Relaxed structures: P-421c Pd4Se(001) on F-43m BeS(100)

4 cells of Pd4Se(001) on 10 of BeS(100), with [010] along [02-1]; the film is strained by +3.5% and +3.5% in the plane and −4.0% along its normal. The learned potential PET-MAD placed the film on the substrate, for up to three pairs of terminations. DFT then relaxed up to 6 Å on each side of the interface, with the rest of the substrate held and the rest of the film rigid, and the same atoms of each slab alone.

The strained slab of P-421c Pd4Se(001) alone (80 Pd and 20 Se atoms), relaxed in r2SCAN+rVV10:
100
Lattice="-3.4399 10.3196 0 -10.3196 -3.4399 0 0 0 25.6" pbc="T T F"
Pd -11.221 3.772 6.759
Pd -6.062 5.495 6.758
Pd -6.811 -2.247 6.933
Pd -10.477 -1.565 6.859
Pd -1.645 -0.522 6.934
Pd -5.327 0.149 6.859
Se -8.318 6.497 6.913
Se -3.156 8.215 6.912
Pd -8.399 3.92 7.014
Pd -3.239 5.637 7.014
Se -7.053 1.834 7.167
Se -1.894 3.55 7.169
Pd -8.302 -0.133 8.074
Pd -3.147 1.585 8.073
Pd -12.539 6.782 8.067
Pd -7.377 8.503 8.066
Pd -10.507 1.61 8.243
Pd -5.348 3.334 8.242
Pd -10.137 5.606 8.342
Pd -4.975 7.327 8.341
Pd -12.577 3.987 9.197
Pd -7.418 5.709 9.197
Pd -8 2.631 9.333
Pd -2.841 4.35 9.334
Pd -10.98 -1.096 9.388
Pd -5.818 0.628 9.389
Pd -9.649 8.172 9.459
Pd -4.491 9.891 9.46
Se -8.637 -1.799 9.915
Se -3.478 -0.08 9.915
Se -10.28 3.452 10.012
Se -5.121 5.174 10.012
Pd -12.441 6.251 10.928
Pd -7.282 7.971 10.928
Pd -8.132 0.441 10.983
Pd -10.846 1.158 10.989
Pd -2.972 2.16 10.984
Pd -5.686 2.879 10.989
Pd -9.673 5.716 10.983
Pd -4.514 7.436 10.983
Pd -6.951 -1.948 11.981
Pd -10.188 -1.575 11.983
Pd -1.792 -0.228 11.981
Pd -5.028 0.145 11.983
Pd -8.671 3.212 11.981
Pd -11.908 3.585 11.983
Pd -3.512 4.932 11.981
Pd -6.748 5.305 11.983
Se -6.85 1.679 12.825
Se -1.69 3.399 12.825
Se -8.57 6.839 12.825
Se -3.41 8.559 12.825
Pd -8.382 -0.142 13.672
Pd -3.222 1.578 13.672
Pd -10.476 1.78 13.67
Pd -5.316 3.5 13.67
Pd -10.101 5.018 13.672
Pd -4.942 6.738 13.672
Pd -12.196 6.94 13.67
Pd -7.036 8.66 13.67
Pd -10.855 -1.238 14.671
Pd -5.695 0.482 14.671
Pd -8.008 2.875 14.668
Pd -12.575 3.922 14.671
Pd -2.848 4.595 14.668
Pd -7.415 5.642 14.671
Pd -9.728 8.035 14.668
Pd -4.568 9.755 14.668
Se -8.57 -1.761 15.61
Se -3.41 -0.041 15.61
Se -10.29 3.399 15.61
Se -5.13 5.119 15.61
Pd -7.96 0.572 16.337
Pd -10.905 1.067 16.334
Pd -2.8 2.292 16.337
Pd -5.745 2.787 16.334
Pd -9.68 5.732 16.337
Pd -12.625 6.226 16.334
Pd -4.52 7.452 16.337
Pd -7.465 7.946 16.334
Pd -6.816 -1.993 17.436
Pd -10.322 -1.53 17.44
Pd -1.656 -0.273 17.436
Pd -5.162 0.19 17.44
Pd -8.535 3.167 17.436
Pd -12.042 3.63 17.44
Pd -3.376 4.887 17.436
Pd -6.882 5.35 17.44
Se -6.851 1.679 18.419
Se -1.691 3.399 18.419
Se -8.57 6.839 18.419
Se -3.411 8.559 18.419
Pd -8.437 -0.193 18.845
Pd -3.277 1.527 18.845
Pd -10.41 1.82 18.841
Pd -5.25 3.54 18.841
Pd -10.157 4.967 18.845
Pd -4.997 6.687 18.845
Pd -12.13 6.979 18.841
Pd -6.97 8.699 18.841
